Relaxed crystal structures

PbUO4 (Pbcm), relaxed in HSE06:
{"group": "Pbcm", "cell": {"a": 5.589, "b": 7.978, "c": 8.252}, "sites": [["Pb", "4d", 0.492, 0.2034, 0.25], ["U", "4a", 0, 0, 0], ["O", "4c", 0.8449, 0.25, 0], ["O", "4d", 0.1379, 0.041, 0.25], ["O", "8e", 0.2908, 0.0839, 0.5779]]}

K2U3Te4O18 (P-1), relaxed in HSE06:
{"group": "P-1", "cell": {"a": 6.895, "b": 7.053, "c": 9.722, "alpha": 72.73, "beta": 80.32, "gamma": 81.85}, "sites": [["K", "2i", 0.4306, 0.2102, 0.1343], ["U", "1a", 0, 0, 0], ["U", "2i", 0.1257, 0.5422, 0.8082], ["Te", "2i", 0.1997, 0.1246, 0.6058], ["Te", "2i", 0.33, 0.6904, 0.3809], ["O", "2i", 0.0055, 0.3053, 0.0152], ["O", "2i", 0.1039, 0.3972, 0.2648], ["O", "2i", 0.103, 0.87, 0.3979], ["O", "2i", 0.1334, 0.2161, 0.7717], ["O", "2i", 0.214, 0.8639, 0.7186], ["O", "2i", 0.2453, 0.9374, 0.0503], ["O", "2i", 0.3062, 0.5373, 0.5743], ["O", "2i", 0.3607, 0.4788, 0.8744], ["O", "2i", 0.4917, 0.8845, 0.3765]]}

K4UO5 (P-1), relaxed in HSE06:
{"group": "P-1", "cell": {"a": 6.493, "b": 6.497, "c": 9.739, "alpha": 108.88, "beta": 101.8, "gamma": 102.04}, "sites": [["K", "1a", 0, 0, 0], ["K", "1f", 0.5, 0, 0.5], ["K", "2i", 0.002, 0.1992, 0.4032], ["K", "2i", 0.4852, 0.2021, 0.9033], ["K", "2i", 0.4909, 0.6022, 0.6977], ["U", "2i", 0.0073, 0.5953, 0.1958], ["O", "2i", 0.1793, 0.4299, 0.0358], ["O", "2i", 0.1929, 0.2541, 0.6952], ["O", "2i", 0.1932, 0.7081, 0.8414], ["O", "2i", 0.2046, 0.9004, 0.2347], ["O", "2i", 0.2126, 0.5918, 0.3879]]}

K4UO5 (I4/m), relaxed in HSE06:
{"group": "I4/m", "cell": {"a": 8.779, "c": 4.858}, "sites": [["K", "8h", 0.2054, 0.3786, 0], ["U", "2a", 0, 0, 0], ["O", "2b", 0, 0, 0.5], ["O", "8h", 0.2189, 0.0599, 0]]}

Sr2MgUO6 (P21/c), relaxed in HSE06:
{"group": "P2_1/c", "cell": {"a": 5.776, "b": 5.816, "c": 9.992, "beta": 125.15}, "sites": [["Sr", "4e", 0.2415, 0.0325, 0.7488], ["Mg", "2a", 0, 0, 0], ["U", "2d", 0.5, 0, 0.5], ["O", "4e", 0.1804, 0.2109, 0.4626], ["O", "4e", 0.2489, 0.7184, 0.4597], ["O", "4e", 0.3276, 0.0189, 0.2534]]}

Na2UGeO6 (P42/m), relaxed in HSE06:
{"group": "P4_2/m", "cell": {"a": 5.381, "c": 9.746}, "sites": [["Na", "2c", 0, 0.5, 0], ["Na", "2e", 0, 0, 0.25], ["U", "2d", 0, 0.5, 0.5], ["Ge", "2f", 0.5, 0.5, 0.25], ["O", "4j", 0.2035, 0.1567, 0], ["O", "8k", 0.2692, 0.3451, 0.3455]]}

Na2UO2(BO3) (Cmcm), relaxed in HSE06:
{"group": "Cmcm", "cell": {"a": 10.066, "b": 6.615, "c": 6.961}, "sites": [["Na", "8e", 0.1881, 0, 0], ["U", "4c", 0, 0.3567, 0.25], ["B", "4c", 0, 0.8018, 0.25], ["O", "4c", 0, 0.0072, 0.25], ["O", "8f", 0, 0.3081, 0.583], ["O", "8g", 0.188, 0.3451, 0.25]]}

K2UO4 (I4/mmm), relaxed in HSE06:
{"group": "I4/mmm", "cell": {"a": 4.346, "c": 13.171}, "sites": [["K", "4e", 0, 0, 0.3502], ["U", "2a", 0, 0, 0], ["O", "4c", 0, 0.5, 0], ["O", "4e", 0, 0, 0.1439]]}
